Relaxed surfaces of Al2SnO5 (Cmcm)

Miller indices refer to the conventional cell with roughly a = 3.7 Å, b = 9.7 Å, c = 10.2 Å. A slab's termination, or an adsorbate's site, needn't be the most stable one. Unless it was free, the lattice is the bulk crystal's, which may come from another functional.

A (110) slab (12 Al, 30 O and 6 Sn atoms), relaxed in RPBE:
48
Lattice="5.2154 0 0 0 10.2941 0 0 0 23.3199" pbc="T T F"
O 1.335 0.705 7.151
O 1.335 4.442 7.151
O 2.092 7.721 7.52
Sn 2.297 2.574 7.559
Al 2.696 5.679 7.927
Al 2.696 9.762 7.927
O 3.668 1.139 7.972
O 3.668 4.008 7.972
O 4.418 6.221 8.246
O 4.418 9.22 8.246
Al 0.079 0.593 8.64
Al 0.079 4.554 8.64
Sn 0.469 7.721 8.712
O 0.829 2.574 9.011
O 1.55 5.736 9.342
O 1.55 9.705 9.342
O 4.982 0.724 10.594
O 4.982 4.423 10.594
O 0.55 7.721 10.787
Sn 0.896 2.574 11.08
Al 1.357 5.677 11.217
Al 1.357 9.764 11.217
O 2.193 1.125 11.563
O 2.193 4.022 11.563
O 3.01 6.272 11.757
O 3.01 9.169 11.757
Al 3.846 0.53 12.103
Al 3.846 4.617 12.103
Sn 4.307 7.721 12.239
O 4.653 2.574 12.533
O 0.221 5.871 12.726
O 0.221 9.57 12.726
O 3.653 0.589 13.978
O 3.653 4.558 13.978
O 4.374 7.721 14.309
Sn 4.734 2.574 14.608
Al 5.124 5.74 14.68
Al 5.124 9.701 14.68
O 0.785 1.074 15.073
O 0.785 4.073 15.073
O 1.534 6.286 15.348
O 1.534 9.155 15.348
Al 2.506 0.532 15.393
Al 2.506 4.615 15.393
O 3.111 2.574 15.8
Sn 2.906 7.721 15.761
O 3.868 5.852 16.169
O 3.868 9.589 16.169

A (110) slab with H added as an adsorbate (12 Al, 1 H, 30 O and 6 Sn atoms, net moment 1 μB), relaxed in RPBE with the first 32 atoms held:
49
Lattice="5.2154 0 0 0 10.2941 0 0 0 23.3199" pbc="T T F"
O 1.335 0.705 5.901
O 1.335 4.442 5.901
Sn 2.297 2.574 6.309
O 2.092 7.721 6.27
O 3.668 1.139 6.722
O 3.668 4.008 6.722
Al 2.696 5.679 6.677
Al 2.696 9.762 6.677
O 4.418 6.221 6.996
O 4.418 9.22 6.996
Al 0.079 0.593 7.39
Al 0.079 4.554 7.39
Sn 0.469 7.721 7.462
O 0.829 2.574 7.761
O 1.55 5.736 8.092
O 1.55 9.705 8.092
O 4.982 0.724 9.344
O 4.982 4.423 9.344
O 0.55 7.721 9.537
Sn 0.896 2.574 9.83
Al 1.357 5.677 9.967
Al 1.357 9.764 9.967
O 2.193 1.125 10.313
O 2.193 4.022 10.313
O 3.01 6.272 10.507
O 3.01 9.169 10.507
Al 3.846 0.53 10.853
Al 3.846 4.617 10.853
Sn 4.307 7.721 10.989
O 4.653 2.574 11.283
O 0.221 5.871 11.476
O 0.221 9.57 11.476
O 3.677 0.579 12.715
O 3.665 4.495 12.687
O 4.339 7.889 13.173
Sn 4.73 2.559 13.322
Al 5.148 5.654 13.446
Al 5.214 9.696 13.382
O 0.83 1.104 13.706
O 0.815 4.009 13.795
O 1.557 6.236 14.015
Al 2.534 0.67 14.12
Al 2.526 4.572 14.105
O 1.652 9.253 14.183
O 3.111 2.549 14.539
Sn 2.865 7.609 14.742
O 3.906 5.644 14.879
O 4.008 10.032 15.04
H 4.468 0.065 15.826

A (110) slab with H added as an adsorbate (12 Al, 1 H, 30 O and 6 Sn atoms, net moment 1 μB), relaxed in RPBE with the first 32 atoms held:
49
Lattice="5.2154 0 0 0 10.2941 0 0 0 23.3199" pbc="T T F"
O 1.335 0.705 5.901
O 1.335 4.442 5.901
Sn 2.297 2.574 6.309
O 2.092 7.721 6.27
O 3.668 1.139 6.722
O 3.668 4.008 6.722
Al 2.696 5.679 6.677
Al 2.696 9.762 6.677
O 4.418 6.221 6.996
O 4.418 9.22 6.996
Al 0.079 0.593 7.39
Al 0.079 4.554 7.39
Sn 0.469 7.721 7.462
O 0.829 2.574 7.761
O 1.55 5.736 8.092
O 1.55 9.705 8.092
O 4.982 0.724 9.344
O 4.982 4.423 9.344
O 0.55 7.721 9.537
Sn 0.896 2.574 9.83
Al 1.357 5.677 9.967
Al 1.357 9.764 9.967
O 2.193 1.125 10.313
O 2.193 4.022 10.313
O 3.01 6.272 10.507
O 3.01 9.169 10.507
Al 3.846 0.53 10.853
Al 3.846 4.617 10.853
Sn 4.307 7.721 10.989
O 4.653 2.574 11.283
O 0.221 5.871 11.476
O 0.221 9.57 11.476
O 3.707 0.717 12.699
O 3.626 4.38 12.728
O 4.35 7.7 13.103
Sn 4.843 2.613 13.309
Al 5.152 5.881 13.448
Al 0.006 9.731 13.426
O 0.922 1.154 13.746
O 0.862 4.135 13.844
Al 2.487 4.941 14.002
O 1.569 6.466 13.959
Al 2.609 0.464 14.113
O 1.625 9.209 14.073
O 3.339 2.26 14.824
Sn 2.973 7.812 14.835
O 3.907 5.715 14.867
O 4.018 9.756 14.88
H 3.749 2.201 15.704

A (110) slab (12 Al, 30 O and 6 Sn atoms), relaxed in RPBE with the first 32 atoms held:
48
Lattice="5.2154 0 0 0 10.2941 0 0 0 23.3199" pbc="T T F"
O 1.335 0.705 5.901
O 1.335 4.442 5.901
Sn 2.297 2.574 6.309
O 2.092 7.721 6.27
O 3.668 1.139 6.722
O 3.668 4.008 6.722
Al 2.696 5.679 6.677
Al 2.696 9.762 6.677
O 4.418 6.221 6.996
O 4.418 9.22 6.996
Al 0.079 0.593 7.39
Al 0.079 4.554 7.39
Sn 0.469 7.721 7.462
O 0.829 2.574 7.761
O 1.55 5.736 8.092
O 1.55 9.705 8.092
O 4.982 0.724 9.344
O 4.982 4.423 9.344
O 0.55 7.721 9.537
Sn 0.896 2.574 9.83
Al 1.357 5.677 9.967
Al 1.357 9.764 9.967
O 2.193 1.125 10.313
O 2.193 4.022 10.313
O 3.01 6.272 10.507
O 3.01 9.169 10.507
Al 3.846 0.53 10.853
Al 3.846 4.617 10.853
Sn 4.307 7.721 10.989
O 4.653 2.574 11.283
O 0.221 5.871 11.476
O 0.221 9.57 11.476
O 3.673 0.568 12.702
O 3.631 4.558 12.762
O 4.347 7.666 13.043
Sn 4.741 2.627 13.376
Al 5.089 5.825 13.425
Al 5.167 9.803 13.413
O 0.836 1.155 13.73
O 0.78 4.164 13.875
O 1.5 6.441 14.035
Al 2.564 0.635 14.149
Al 2.446 4.855 14.106
O 1.552 9.265 14.156
Sn 2.919 7.836 14.514
O 3.193 2.382 14.618
O 3.806 5.92 14.933
O 3.942 9.612 14.906

A (110) slab with H2O added as an adsorbate (24 Al, 2 H, 61 O and 12 Sn atoms), relaxed in r2SCAN with the first 32 atoms held:
99
Lattice="-10.2385 0 0 -5.1192 -10.0575 0 0 0 23.1888" pbc="T T F"
O -14.068 -9.383 5.914
O -8.948 -9.384 5.912
O -8.945 -5.713 5.911
O -3.825 -5.712 5.91
Sn -13.128 -7.548 6.294
Sn -8.008 -7.549 6.294
O -8.172 -2.511 6.266
O -3.053 -2.511 6.268
O -11.775 -8.949 6.703
O -6.656 -8.949 6.705
O -11.777 -6.149 6.719
O -6.658 -6.149 6.718
Al -7.594 -4.486 6.657
Al -2.475 -4.486 6.657
Al -7.599 -0.554 6.658
Al -2.48 -0.554 6.658
O -11.022 -3.966 6.99
O -5.902 -3.966 6.991
O -5.909 -1.068 7.014
O -0.789 -1.069 7.013
Al -10.181 -9.481 7.372
Al -5.063 -9.483 7.372
Al -10.179 -5.61 7.369
Al -5.059 -5.611 7.369
Sn -9.758 -2.517 7.47
Sn -4.639 -2.517 7.471
O -9.447 -7.548 7.725
O -4.327 -7.543 7.725
O -8.717 -4.43 8.062
O -3.598 -4.432 8.063
O -8.719 -0.601 8.067
O -3.6 -0.599 8.067
O -10.492 -9.341 9.304
O -5.36 -9.338 9.263
O -10.496 -5.69 9.295
O -5.37 -5.72 9.265
O -9.739 -2.633 9.525
O -4.576 -2.51 9.503
Sn -4.263 -7.52 9.742
Sn -9.41 -7.527 9.763
Al -8.976 -4.497 9.911
Al -3.792 -4.5 9.918
Al -8.911 -0.472 9.9
Al -3.794 -0.525 9.909
O -13.195 -8.921 10.2
O -8.114 -8.939 10.234
O -8.123 -6.128 10.23
O -13.218 -6.129 10.261
O -7.309 -1.108 10.429
O -2.165 -1.086 10.418
O -7.342 -3.926 10.452
O -2.209 -3.937 10.576
Al -11.611 -9.555 10.765
Al -6.473 -9.499 10.756
Al -6.497 -5.561 10.761
Al -11.599 -5.595 10.867
Sn -11.151 -2.502 10.945
Sn -6.034 -2.535 10.896
O -5.693 -7.52 11.152
O -10.819 -7.41 11.218
O -10.007 -0.65 11.347
O -4.94 -4.346 11.361
O -4.921 -0.718 11.39
O -10.126 -4.413 11.502
O -11.794 -9.442 12.592
O -6.639 -9.408 12.594
O -6.7 -5.64 12.602
O -11.881 -5.77 12.88
O -5.973 -2.596 12.903
O -11.088 -2.29 12.921
Sn -5.564 -7.501 13.189
Sn -10.804 -7.552 13.269
Al -5.228 -4.407 13.269
Al -5.17 -0.55 13.274
Al -10.323 -0.528 13.279
Al -10.318 -4.51 13.391
O -14.523 -8.967 13.624
O -9.451 -8.943 13.561
O -4.346 -6.002 13.61
O -9.523 -6.13 13.853
O -8.71 -3.944 13.902
Al -12.878 -9.667 14.038
Al -7.76 -9.398 14.008
Al -7.784 -5.621 14.033
O -3.677 -3.721 13.992
O -8.754 -1.153 14
O -3.591 -1.002 13.977
Al -2.777 -5.252 14.254
O -7.171 -7.527 14.405
Sn -7.371 -2.573 14.364
Sn -2.232 -2.344 14.385
O -11.52 -4.092 14.729
O -6.395 -0.802 14.698
O -12.067 -8.176 14.766
O -6.447 -4.389 14.777
O -1.304 -0.531 14.791
H -12.472 -7.417 15.333
O -12.989 -6.114 15.815
H -3.631 -6.303 16.15

A (110) slab with H2O added as an adsorbate (24 Al, 2 H, 61 O and 12 Sn atoms), relaxed in r2SCAN with the first 32 atoms held:
99
Lattice="-10.2385 0 0 -5.1192 -10.0575 0 0 0 23.1888" pbc="T T F"
O -14.068 -9.383 5.914
O -8.948 -9.384 5.912
O -8.945 -5.713 5.911
O -3.825 -5.712 5.91
Sn -13.128 -7.548 6.294
Sn -8.008 -7.549 6.294
O -8.172 -2.511 6.266
O -3.053 -2.511 6.268
O -11.775 -8.949 6.703
O -6.656 -8.949 6.705
O -11.777 -6.149 6.719
O -6.658 -6.149 6.718
Al -7.594 -4.486 6.657
Al -2.475 -4.486 6.657
Al -7.599 -0.554 6.658
Al -2.48 -0.554 6.658
O -11.022 -3.966 6.99
O -5.902 -3.966 6.991
O -5.909 -1.068 7.014
O -0.789 -1.069 7.013
Al -10.181 -9.481 7.372
Al -5.063 -9.483 7.372
Al -10.179 -5.61 7.369
Al -5.059 -5.611 7.369
Sn -9.758 -2.517 7.47
Sn -4.639 -2.517 7.471
O -9.447 -7.548 7.725
O -4.327 -7.543 7.725
O -8.717 -4.43 8.062
O -3.598 -4.432 8.063
O -8.719 -0.601 8.067
O -3.6 -0.599 8.067
O -10.49 -9.363 9.291
O -5.372 -9.363 9.278
O -10.489 -5.718 9.273
O -5.368 -5.715 9.29
O -9.697 -2.521 9.509
O -4.589 -2.525 9.515
Sn -9.393 -7.541 9.75
Sn -4.273 -7.543 9.75
Al -8.923 -4.49 9.908
Al -3.808 -4.487 9.914
Al -8.922 -0.54 9.909
Al -3.804 -0.539 9.915
O -13.227 -8.955 10.22
O -8.115 -8.953 10.239
O -13.236 -6.132 10.244
O -8.107 -6.132 10.221
O -2.179 -3.924 10.447
O -2.178 -1.107 10.449
O -7.299 -3.92 10.462
O -7.298 -1.111 10.456
Al -11.613 -9.531 10.766
Al -6.485 -9.521 10.771
Al -11.601 -5.568 10.773
Al -6.491 -5.562 10.771
Sn -11.133 -2.517 10.931
Sn -6.013 -2.515 10.962
O -5.709 -7.56 11.169
O -10.83 -7.501 11.167
O -10.037 -4.336 11.4
O -4.919 -4.321 11.424
O -10.034 -0.7 11.398
O -4.914 -0.711 11.414
O -6.685 -9.471 12.617
O -11.808 -9.436 12.6
O -6.695 -5.653 12.609
O -11.81 -5.611 12.624
O -11.084 -2.517 12.957
O -5.973 -2.497 13.003
Sn -10.768 -7.536 13.205
Sn -5.651 -7.544 13.208
Al -5.231 -4.461 13.332
Al -10.349 -4.449 13.313
Al -10.338 -0.574 13.31
Al -5.229 -0.561 13.327
O -9.486 -8.981 13.641
O -14.614 -8.985 13.671
O -9.503 -6.096 13.696
O -4.378 -6.098 13.678
Al -12.92 -9.493 14.016
Al -7.801 -9.495 14.029
Al -12.928 -5.576 14.03
Al -7.811 -5.572 14.018
O -8.754 -3.916 13.965
O -3.642 -3.912 14.007
O -8.741 -1.102 13.972
O -3.644 -1.1 14.033
O -7.229 -7.575 14.425
O -12.349 -7.527 14.418
Sn -7.431 -2.516 14.43
Sn -2.277 -2.508 14.391
O -6.466 -4.396 14.767
O -11.579 -4.343 14.781
O -1.329 -0.678 14.772
O -6.455 -0.598 14.777
H -6.651 -1.537 16.546
O -7.197 -2.35 16.637
H -6.607 -3.091 16.84

A (110) slab with H2O added as an adsorbate (24 Al, 2 H, 61 O and 12 Sn atoms), relaxed in r2SCAN with the first 32 atoms held:
99
Lattice="-10.2385 0 0 -5.1192 -10.0575 0 0 0 23.1888" pbc="T T F"
O -14.068 -9.383 5.914
O -8.948 -9.384 5.912
O -8.945 -5.713 5.911
O -3.825 -5.712 5.91
Sn -13.128 -7.548 6.294
Sn -8.008 -7.549 6.294
O -8.172 -2.511 6.266
O -3.053 -2.511 6.268
O -11.775 -8.949 6.703
O -6.656 -8.949 6.705
O -11.777 -6.149 6.719
O -6.658 -6.149 6.718
Al -7.594 -4.486 6.657
Al -2.475 -4.486 6.657
Al -7.599 -0.554 6.658
Al -2.48 -0.554 6.658
O -11.022 -3.966 6.99
O -5.902 -3.966 6.991
O -5.909 -1.068 7.014
O -0.789 -1.069 7.013
Al -10.181 -9.481 7.372
Al -5.063 -9.483 7.372
Al -10.179 -5.61 7.369
Al -5.059 -5.611 7.369
Sn -9.758 -2.517 7.47
Sn -4.639 -2.517 7.471
O -9.447 -7.548 7.725
O -4.327 -7.543 7.725
O -8.717 -4.43 8.062
O -3.598 -4.432 8.063
O -8.719 -0.601 8.067
O -3.6 -0.599 8.067
O -10.498 -9.338 9.306
O -5.363 -9.34 9.267
O -10.493 -5.69 9.291
O -5.365 -5.723 9.264
O -9.732 -2.619 9.522
O -4.575 -2.506 9.502
Sn -4.261 -7.526 9.745
Sn -9.413 -7.528 9.764
Al -8.97 -4.502 9.912
Al -3.79 -4.508 9.916
Al -8.916 -0.488 9.9
Al -3.795 -0.532 9.909
O -13.199 -8.934 10.201
O -8.119 -8.943 10.232
O -8.12 -6.134 10.233
O -13.213 -6.135 10.262
O -7.335 -3.935 10.449
O -7.311 -1.123 10.426
O -2.166 -1.09 10.42
O -2.205 -3.937 10.562
Al -11.616 -9.574 10.76
Al -6.479 -9.502 10.755
Al -6.492 -5.572 10.764
Al -11.594 -5.589 10.864
Sn -11.148 -2.505 10.941
Sn -6.03 -2.544 10.897
O -5.689 -7.508 11.159
O -10.816 -7.384 11.226
O -4.933 -4.351 11.362
O -10.01 -0.662 11.351
O -4.924 -0.721 11.388
O -10.118 -4.406 11.493
O -11.795 -9.443 12.582
O -6.642 -9.411 12.587
O -6.694 -5.638 12.608
O -11.874 -5.729 12.878
O -5.973 -2.6 12.901
O -11.088 -2.32 12.923
Sn -5.559 -7.496 13.201
Sn -10.809 -7.535 13.27
Al -5.229 -4.407 13.275
Al -10.326 -0.529 13.274
Al -5.175 -0.537 13.268
Al -10.333 -4.482 13.394
O -14.524 -8.971 13.605
O -9.457 -8.93 13.552
O -4.334 -6.003 13.621
O -9.538 -6.113 13.879
O -8.714 -3.935 13.891
Al -12.884 -9.669 14.026
Al -7.764 -9.384 13.999
Al -7.791 -5.612 14.032
O -3.675 -3.712 13.985
O -8.758 -1.153 13.997
O -3.598 -0.987 13.979
Al -2.784 -5.244 14.25
O -7.181 -7.528 14.394
Sn -7.371 -2.57 14.359
Sn -2.24 -2.329 14.384
O -12.083 -8.178 14.745
O -6.398 -0.798 14.689
O -6.455 -4.382 14.778
O -11.521 -4.066 14.772
O -1.303 -0.526 14.78
H -12.488 -7.42 15.315
O -12.943 -6.121 15.792
H -12.304 -5.755 16.407

A (110) slab (24 Al, 60 O and 12 Sn atoms), relaxed in r2SCAN with the first 32 atoms held:
96
Lattice="-10.2385 0 0 -5.1192 -10.0575 0 0 0 23.1888" pbc="T T F"
O -14.068 -9.383 5.914
O -8.948 -9.384 5.912
O -8.945 -5.713 5.911
O -3.825 -5.712 5.91
Sn -13.128 -7.548 6.294
Sn -8.008 -7.549 6.294
O -8.172 -2.511 6.266
O -3.053 -2.511 6.268
O -11.775 -8.949 6.703
O -6.656 -8.949 6.705
O -11.777 -6.149 6.719
O -6.658 -6.149 6.718
Al -7.594 -4.486 6.657
Al -2.475 -4.486 6.657
Al -7.599 -0.554 6.658
Al -2.48 -0.554 6.658
O -11.022 -3.966 6.99
O -5.902 -3.966 6.991
O -5.909 -1.068 7.014
O -0.789 -1.069 7.013
Al -10.181 -9.481 7.372
Al -5.063 -9.483 7.372
Al -10.179 -5.61 7.369
Al -5.059 -5.611 7.369
Sn -9.758 -2.517 7.47
Sn -4.639 -2.517 7.471
O -9.447 -7.548 7.725
O -4.327 -7.543 7.725
O -8.717 -4.43 8.062
O -3.598 -4.432 8.063
O -8.719 -0.601 8.067
O -3.6 -0.599 8.067
O -10.503 -9.357 9.296
O -5.383 -9.357 9.295
O -10.476 -5.719 9.272
O -5.357 -5.719 9.273
O -9.703 -2.504 9.509
O -4.583 -2.504 9.509
Sn -9.394 -7.552 9.754
Sn -4.274 -7.552 9.754
Al -8.917 -4.521 9.91
Al -3.798 -4.522 9.91
Al -8.931 -0.561 9.911
Al -3.812 -0.56 9.911
O -13.238 -8.974 10.232
O -8.119 -8.973 10.233
O -13.217 -6.155 10.236
O -8.098 -6.155 10.235
O -7.295 -3.946 10.45
O -2.176 -3.946 10.449
O -2.187 -1.134 10.45
O -7.307 -1.135 10.45
Al -11.623 -9.563 10.767
Al -6.504 -9.562 10.767
Al -11.588 -5.588 10.784
Al -6.469 -5.589 10.784
Sn -11.134 -2.539 10.935
Sn -6.014 -2.539 10.935
O -10.816 -7.454 11.185
O -5.698 -7.457 11.184
O -10.036 -4.35 11.402
O -4.917 -4.35 11.403
O -10.043 -0.716 11.402
O -4.924 -0.716 11.402
O -11.799 -9.446 12.594
O -6.68 -9.448 12.594
O -6.702 -5.609 12.649
O -11.821 -5.607 12.65
O -11.088 -2.538 12.96
O -5.969 -2.539 12.96
Sn -10.768 -7.511 13.222
Sn -5.65 -7.512 13.222
Al -10.365 -4.418 13.329
Al -5.246 -4.42 13.329
Al -10.334 -0.544 13.302
Al -5.215 -0.544 13.302
O -14.606 -8.96 13.625
O -9.487 -8.96 13.625
O -9.516 -6.059 13.743
O -4.397 -6.06 13.742
Al -12.914 -9.459 14.017
Al -7.795 -9.459 14.017
Al -12.951 -5.507 14.038
Al -7.833 -5.504 14.037
O -8.762 -3.861 13.953
O -3.643 -3.863 13.955
O -8.748 -1.068 13.994
O -3.629 -1.069 13.994
O -12.348 -7.588 14.425
O -7.229 -7.591 14.425
Sn -7.401 -2.472 14.395
Sn -2.282 -2.473 14.394
O -11.607 -4.319 14.801
O -6.488 -4.319 14.8
O -6.441 -0.653 14.751
O -1.322 -0.654 14.752

A (110) slab with NH3 added as an adsorbate (24 Al, 3 H, 1 N, 60 O and 12 Sn atoms), relaxed in r2SCAN with the first 32 atoms held:
100
Lattice="-10.2385 0 0 -5.1192 -10.0575 0 0 0 23.1888" pbc="T T F"
O -14.068 -9.383 5.914
O -8.948 -9.384 5.912
O -8.945 -5.713 5.911
O -3.825 -5.712 5.91
Sn -13.128 -7.548 6.294
Sn -8.008 -7.549 6.294
O -8.172 -2.511 6.266
O -3.053 -2.511 6.268
O -11.775 -8.949 6.703
O -6.656 -8.949 6.705
O -11.777 -6.149 6.719
O -6.658 -6.149 6.718
Al -7.594 -4.486 6.657
Al -2.475 -4.486 6.657
Al -7.599 -0.554 6.658
Al -2.48 -0.554 6.658
O -11.022 -3.966 6.99
O -5.902 -3.966 6.991
O -5.909 -1.068 7.014
O -0.789 -1.069 7.013
Al -10.181 -9.481 7.372
Al -5.063 -9.483 7.372
Al -10.179 -5.61 7.369
Al -5.059 -5.611 7.369
Sn -9.758 -2.517 7.47
Sn -4.639 -2.517 7.471
O -9.447 -7.548 7.725
O -4.327 -7.543 7.725
O -8.717 -4.43 8.062
O -3.598 -4.432 8.063
O -8.719 -0.601 8.067
O -3.6 -0.599 8.067
O -5.383 -9.358 9.307
O -10.51 -9.346 9.296
O -10.47 -5.709 9.281
O -5.355 -5.72 9.256
O -9.718 -2.509 9.516
O -4.568 -2.505 9.501
Sn -9.399 -7.556 9.763
Sn -4.267 -7.549 9.751
Al -8.924 -4.528 9.913
Al -3.785 -4.524 9.905
Al -8.937 -0.571 9.911
Al -3.803 -0.575 9.907
O -13.245 -8.981 10.241
O -8.117 -8.982 10.219
O -13.204 -6.156 10.221
O -8.101 -6.161 10.249
O -7.298 -3.953 10.43
O -7.305 -1.147 10.414
O -2.171 -3.952 10.481
O -2.181 -1.144 10.461
Al -11.631 -9.584 10.756
Al -6.511 -9.576 10.755
Al -11.582 -5.6 10.794
Al -6.46 -5.588 10.775
Sn -6.016 -2.548 10.907
Sn -11.129 -2.545 10.976
O -10.82 -7.432 11.202
O -5.668 -7.387 11.188
O -10.037 -4.351 11.436
O -4.913 -4.357 11.38
O -10.031 -0.734 11.42
O -4.917 -0.738 11.38
O -11.791 -9.509 12.574
O -6.653 -9.385 12.563
O -11.846 -5.633 12.673
O -6.691 -5.572 12.653
O -6.007 -2.576 12.92
O -11.081 -2.523 13.015
Sn -10.799 -7.503 13.25
Sn -5.603 -7.477 13.215
Al -5.271 -4.38 13.303
Al -10.313 -0.507 13.312
Al -5.191 -0.518 13.262
Al -10.36 -4.409 13.367
O -14.565 -8.937 13.58
O -9.467 -8.92 13.569
O -9.532 -6.054 13.766
O -4.369 -6.009 13.771
O -3.672 -3.742 13.881
O -3.602 -1.01 13.938
Al -12.876 -9.48 14.029
Al -7.783 -9.417 13.96
Al -7.823 -5.541 14.047
Al -2.754 -5.291 13.974
O -8.761 -3.874 14.009
O -8.745 -1.05 14.062
O -7.209 -7.515 14.407
Sn -7.393 -2.479 14.385
O -12.263 -7.804 14.529
Sn -2.288 -2.393 14.471
O -6.376 -0.715 14.749
O -1.308 -0.55 14.74
O -11.647 -4.301 14.804
O -6.465 -4.308 14.823
H -3.998 -2.056 16.547
N -3.017 -2.321 16.597
H -2.932 -3.209 17.079
H -2.512 -1.605 17.11

A (110) slab with NH3 added as an adsorbate (24 Al, 3 H, 1 N, 60 O and 12 Sn atoms), relaxed in r2SCAN with the first 32 atoms held:
100
Lattice="-10.2385 0 0 -5.1192 -10.0575 0 0 0 23.1888" pbc="T T F"
O -14.068 -9.383 5.914
O -8.948 -9.384 5.912
O -8.945 -5.713 5.911
O -3.825 -5.712 5.91
Sn -13.128 -7.548 6.294
Sn -8.008 -7.549 6.294
O -8.172 -2.511 6.266
O -3.053 -2.511 6.268
O -11.775 -8.949 6.703
O -6.656 -8.949 6.705
O -11.777 -6.149 6.719
O -6.658 -6.149 6.718
Al -7.594 -4.486 6.657
Al -2.475 -4.486 6.657
Al -7.599 -0.554 6.658
Al -2.48 -0.554 6.658
O -11.022 -3.966 6.99
O -5.902 -3.966 6.991
O -5.909 -1.068 7.014
O -0.789 -1.069 7.013
Al -10.181 -9.481 7.372
Al -5.063 -9.483 7.372
Al -10.179 -5.61 7.369
Al -5.059 -5.611 7.369
Sn -9.758 -2.517 7.47
Sn -4.639 -2.517 7.471
O -9.447 -7.548 7.725
O -4.327 -7.543 7.725
O -8.717 -4.43 8.062
O -3.598 -4.432 8.063
O -8.719 -0.601 8.067
O -3.6 -0.599 8.067
O -10.49 -9.389 9.291
O -5.354 -9.36 9.262
O -10.509 -5.752 9.311
O -5.37 -5.736 9.278
O -9.688 -2.537 9.497
O -4.595 -2.475 9.518
Sn -4.252 -7.546 9.746
Sn -9.425 -7.549 9.776
Al -8.913 -4.471 9.907
Al -3.809 -4.493 9.899
Al -8.899 -0.505 9.914
Al -3.83 -0.506 9.912
O -8.112 -8.933 10.23
O -13.217 -6.121 10.215
O -8.128 -6.127 10.23
O -13.203 -8.939 10.262
O -7.282 -3.921 10.428
O -2.187 -3.874 10.395
O -2.198 -1.075 10.438
O -7.312 -1.087 10.546
Al -6.493 -5.567 10.748
Al -6.481 -9.496 10.759
Al -11.631 -5.474 10.751
Al -11.583 -9.499 10.866
Sn -11.139 -2.469 10.896
Sn -6.014 -2.511 10.944
O -5.69 -7.617 11.154
O -10.808 -7.742 11.258
O -10.034 -4.28 11.382
O -4.889 -4.339 11.377
O -10.035 -0.674 11.366
O -4.967 -0.644 11.467
O -6.696 -9.47 12.617
O -6.638 -5.682 12.574
O -11.786 -5.591 12.554
O -11.87 -9.445 12.858
O -5.943 -2.629 12.947
O -11.115 -2.404 12.9
Sn -5.571 -7.603 13.188
Sn -10.82 -7.58 13.304
Al -10.295 -4.528 13.254
Al -5.18 -4.516 13.28
Al -10.37 -0.636 13.279
Al -5.227 -0.607 13.389
O -9.447 -6.181 13.529
O -4.296 -6.14 13.591
O -14.585 -9.097 13.655
O -9.544 -9.021 13.873
O -3.601 -1.139 13.91
Al -7.807 -9.517 14.031
Al -7.766 -5.715 13.975
Al -12.853 -5.503 14.027
O -8.71 -4.055 13.951
O -3.621 -3.932 14.034
O -8.815 -1.334 14.003
Al -13.022 -9.867 14.206
O -7.178 -7.562 14.399
Sn -7.365 -2.706 14.381
Sn -2.249 -2.503 14.369
O -12.133 -7.029 14.679
O -11.486 -4.256 14.7
O -6.416 -4.499 14.763
O -6.433 -0.948 14.817
O -1.348 -0.658 14.803
H -12.775 -8.101 15.771
N -13.131 -9.064 15.993
H -14.083 -9.008 16.337
H -12.541 -9.497 16.692
